Relaxed point defects in MoNi2Rh (Pmm2)

Each is one defect in a periodic cell, named by the atoms that it adds and removes. Nearby atoms may have rearranged, and its site needn't be the most stable one. Unless it was free, the lattice is the bulk crystal's, which may come from another functional.

One interstitial F atom (FMo16Ni32Rh16, net moment 1.4 μB), relaxed in r2SCAN with the lattice free:
65
Lattice="-8.4168 -5.2882 0 -8.4168 5.2882 0 0 5.2882 -9.1186" pbc="T T T"
Mo -8.415 0.003 -9.08
Ni -8.415 2.623 -9.116
Mo -8.415 5.242 -9.08
Ni -8.415 7.911 -9.088
Mo -10.511 2.623 -7.685
Mo -6.32 2.623 -7.685
Mo -10.521 7.911 -7.71
Mo -6.31 7.911 -7.71
Ni -14.715 5.263 -7.643
Ni -10.533 5.27 -7.643
Ni -6.298 5.27 -7.643
Ni -2.116 5.263 -7.643
Ni -8.415 1.239 -6.958
Ni -8.415 4.007 -6.958
Ni -12.619 3.959 -6.948
Ni -4.212 3.959 -6.948
Ni -12.629 6.575 -6.948
Ni -8.415 6.586 -6.929
Ni -4.202 6.575 -6.948
Ni -8.415 9.236 -6.929
Rh -10.53 1.29 -5.393
Rh -6.301 1.29 -5.393
Rh -14.711 3.934 -5.412
Rh -2.12 3.934 -5.412
Rh -10.53 3.956 -5.393
Rh -6.301 3.956 -5.393
Rh -10.536 6.6 -5.412
Rh -6.295 6.6 -5.412
Ni -8.415 2.623 -5.026
Mo -8.415 -0.09 -4.579
Ni -12.644 2.623 -4.572
Ni -4.187 2.623 -4.572
Mo -12.624 5.267 -4.569
Mo -8.415 5.336 -4.579
Mo -4.207 5.267 -4.569
Ni -8.415 7.911 -4.607
Ni -10.534 -0.034 -3.105
Ni -6.297 -0.034 -3.105
Mo -14.735 2.623 -3.147
Mo -10.683 2.623 -3.134
F -8.415 2.623 -3.077
Mo -6.148 2.623 -3.134
Mo -2.096 2.623 -3.147
Ni -10.534 5.279 -3.105
Ni -6.297 5.279 -3.105
Ni -8.415 -3.888 -2.38
Ni -8.415 -1.442 -2.38
Ni -12.639 1.287 -2.366
Ni -4.192 1.287 -2.366
Ni -12.639 3.958 -2.366
Ni -4.192 3.958 -2.366
Ni -8.415 0.874 -2.197
Ni -8.415 4.372 -2.197
Rh -10.515 -1.347 -0.831
Rh -6.316 -1.347 -0.831
Rh -14.733 1.305 -0.831
Rh -10.534 1.31 -0.836
Rh -6.297 1.31 -0.836
Rh -2.098 1.305 -0.831
Rh -10.534 3.936 -0.836
Rh -6.297 3.936 -0.836
Mo -12.624 -0.021 -0.002
Mo -4.207 -0.021 -0.002
Ni -12.638 2.623 -0.019
Ni -4.193 2.623 -0.019
